Relaxed point defects in LuAlTe3 (Pnnm)

Each is one defect in a periodic cell, named by the atoms that it adds and removes. Nearby atoms may have rearranged, and its site needn't be the most stable one. Unless it was free, the lattice is the bulk crystal's, which may come from another functional.

One Te vacancy (Al16Lu16Te47), relaxed in HSE06+D3(BJ):
79
Lattice="0 6.9254 -8.3449 0 13.8508 0 21.6864 0 0" pbc="T T T"
Te 1.347 8.991 -6.404
Al 8.306 6.168 -6.26
Lu 3.498 6.936 -6.314
Lu 18.154 7.052 -6.259
Al 13.309 7.64 -6.256
Te 15.685 8.768 -6.256
Te 5.965 11.937 -6.28
Te 12.986 12.031 -6.258
Te 20.489 12.109 -6.283
Al 8.328 13.107 -6.258
Lu 3.456 13.549 -6.311
Al 13.311 14.564 -6.26
Te 1.18 15.517 -6.296
Te 8.639 15.644 -6.275
Te 15.682 15.699 -6.262
Te 5.917 18.921 -6.26
Te 12.98 18.958 -6.255
Te 20.494 19.021 -6.266
Te 8.686 8.696 -6.213
Lu 18.143 13.986 -6.249
Te 2.136 5.276 -4.256
Te 4.794 15.359 -4.307
Lu 14.377 3.587 -4.173
Al 19.244 4.174 -4.168
Te 9.581 5.17 -4.172
Te 16.861 5.292 -4.171
Te 12.037 8.63 -4.168
Te 19.566 8.565 -4.182
Lu 7.232 10.217 -4.157
Lu 14.377 10.513 -4.172
Al 19.244 11.099 -4.177
Te 9.581 12.095 -4.173
Te 16.861 12.217 -4.174
Te 19.566 15.49 -4.162
Te 12.037 15.555 -4.177
Al 2.45 16.572 -4.213
Lu 7.232 17.142 -4.188
Al 2.45 9.646 -4.132
Te 2.136 12.201 -4.089
Te 4.794 8.433 -4.038
Te 8.686 1.771 -2.132
Te 15.685 1.842 -2.089
Te 5.965 5.011 -2.065
Te 12.986 5.105 -2.087
Te 20.489 5.184 -2.062
Al 8.328 6.182 -2.087
Lu 18.143 7.06 -2.096
Al 13.311 7.639 -2.085
Te 8.639 8.718 -2.07
Te 15.682 8.774 -2.083
Te 5.917 11.996 -2.085
Te 12.98 12.032 -2.09
Te 20.494 12.095 -2.079
Al 8.306 13.093 -2.084
Lu 18.154 13.978 -2.086
Al 13.309 14.565 -2.089
Lu 3.456 6.623 -2.034
Te 1.18 8.592 -2.049
Lu 3.498 13.861 -2.031
Te 1.347 2.066 -1.941
Te 19.547 1.641 0
Te 4.827 1.735 0
Te 12.036 1.702 0
Lu 7.35 3.256 0
Al 2.74 3.566 0
Lu 14.376 3.583 0
Al 19.195 4.17 0
Te 9.622 5.217 0
Te 16.833 5.317 0
Te 4.787 8.401 0
Te 12.035 8.629 0
Te 19.497 8.587 0
Al 2.465 9.64 0
Lu 7.218 10.242 0
Lu 14.369 10.516 0
Al 19.197 11.119 0
Te 9.581 12.096 0
Te 2.171 12.185 0
Te 16.825 12.25 0
